Relaxed structures: R-3c Cr2O3(0001) on Fm-3m Na2Te(111)

1 cell of Cr2O3(0001) on 1 of Na2Te(111), with [2-1-10] along [10-1]; the film is strained by +3.3% and +3.3% in the plane and −2.1% along its normal. The learned potential PET-MAD placed the film on the substrate, for up to three pairs of terminations. DFT then relaxed up to 6 Å on each side of the interface, with the rest of the substrate held and the rest of the film rigid, and the same atoms of each slab alone.

The interface (16 Cr, 10 Na, 24 O and 5 Te atoms), relaxed in r2SCAN+rVV10:
55
Lattice="5.1078 0 0 -2.5539 4.4234 0 0 0 50.4" pbc="T T F"
Na 2.556 1.477 7.123
Te 0.004 2.951 7.993
Na 0.007 0.006 9.093
Na -0.004 2.945 11.155
Te 0 0 12.204
Na 2.554 1.474 13.247
Na 0 0 15.332
Te 2.554 1.474 16.375
Na 0 2.949 17.417
Na 2.554 1.474 19.503
Te 0 2.949 20.545
Na 0 0 21.466
Na 0 2.95 23.641
Te 0 0.001 24.519
Na 2.556 1.476 25.945
Cr 0.002 0.001 27.292
O 1.778 0.085 27.768
O 4.15 1.498 27.768
O 1.741 2.845 27.768
Cr 0.003 2.95 28.695
Cr 2.556 1.476 28.993
O 0.792 1.598 29.951
O -1.563 2.943 29.951
O 0.779 4.31 29.951
Cr 0.003 0.002 30.843
Cr 0.003 2.951 31.251
O 1.565 0 32.136
O -0.777 1.355 32.137
O 1.774 3.074 32.137
Cr 2.556 1.476 33.045
Cr 0.003 0.002 33.451
O 3.336 0.123 34.36
O 0.995 1.478 34.359
O 3.339 2.827 34.36
Cr 0.003 2.951 35.27
Cr 2.556 1.476 35.674
O -0.78 1.6 36.585
O 1.565 2.949 36.584
O -0.777 4.304 36.585
Cr 0.002 0.002 37.493
Cr 0.003 2.95 37.899
O 3.548 0.004 38.807
O 0.785 1.353 38.808
O -1.772 3.072 38.808
Cr 2.556 1.476 39.604
Cr 0.002 0.001 40.213
O 1.769 0.112 41.032
O 4.133 1.476 41.033
O 1.768 2.841 41.033
Cr 0.002 2.95 42.014
Cr 2.557 1.475 42.38
O 0.844 1.579 43.221
O -1.606 2.907 43.22
O 0.77 4.364 43.221
Cr 0.003 0.001 43.312

The strained slab of R-3c Cr2O3(0001) alone (16 Cr and 24 O atoms), relaxed in r2SCAN+rVV10:
40
Lattice="5.1078 0 0 -2.5539 4.4234 0 0 0 28.8" pbc="T T F"
Cr 0.004 0.001 6.358
O 1.772 0.066 6.697
O 4.172 1.5 6.698
O 1.73 2.862 6.698
Cr 0.004 2.95 7.627
Cr 2.558 1.476 7.879
O 0.802 1.596 8.876
O -1.568 2.937 8.876
O 0.779 4.319 8.876
Cr 0.004 0.002 9.773
Cr 0.004 2.951 10.176
O 1.567 0 11.065
O -0.775 1.355 11.066
O 1.776 3.075 11.066
Cr 2.558 1.477 11.974
Cr 0.004 0.002 12.379
O 3.338 0.124 13.289
O 0.996 1.479 13.287
O 3.341 2.828 13.289
Cr 0.005 2.952 14.198
Cr 2.558 1.477 14.603
O -0.778 1.6 15.514
O 1.566 2.949 15.513
O -0.775 4.304 15.514
Cr 0.004 0.002 16.422
Cr 0.005 2.951 16.827
O 3.55 0.004 17.735
O 0.787 1.353 17.736
O -1.77 3.073 17.737
Cr 2.558 1.477 18.532
Cr 0.004 0.002 19.142
O 1.771 0.113 19.961
O 4.135 1.476 19.962
O 1.77 2.842 19.962
Cr 0.004 2.951 20.942
Cr 2.558 1.476 21.309
O -1.604 2.907 22.149
O 0.771 4.364 22.15
Cr 0.005 0.002 22.241
O 0.846 1.58 22.15
